Relaxed surfaces of Cs2KMg2F7 (I4/mmm)

Miller indices refer to the conventional cell with roughly a = 4.2 Å, c = 23.2 Å. A slab's termination, or an adsorbate's site, needn't be the most stable one. Unless it was free, the lattice is the bulk crystal's, which may come from another functional.

A (001) slab (2 Cs, 7 F, 1 K and 2 Mg atoms), relaxed in r2SCAN:
12
Lattice="4.094 0 0 0 4.094 0 0 0 24.8166" pbc="T T F"
Cs 0 0 8.19
F 2.047 2.047 8.468
Mg 2.047 2.047 10.443
F 2.047 0 10.456
F 0 2.047 10.456
K 0 0 12.408
F 2.047 2.047 12.408
F 2.047 0 14.36
F 0 2.047 14.36
Mg 2.047 2.047 14.373
F 2.047 2.047 16.349
Cs 0 0 16.626
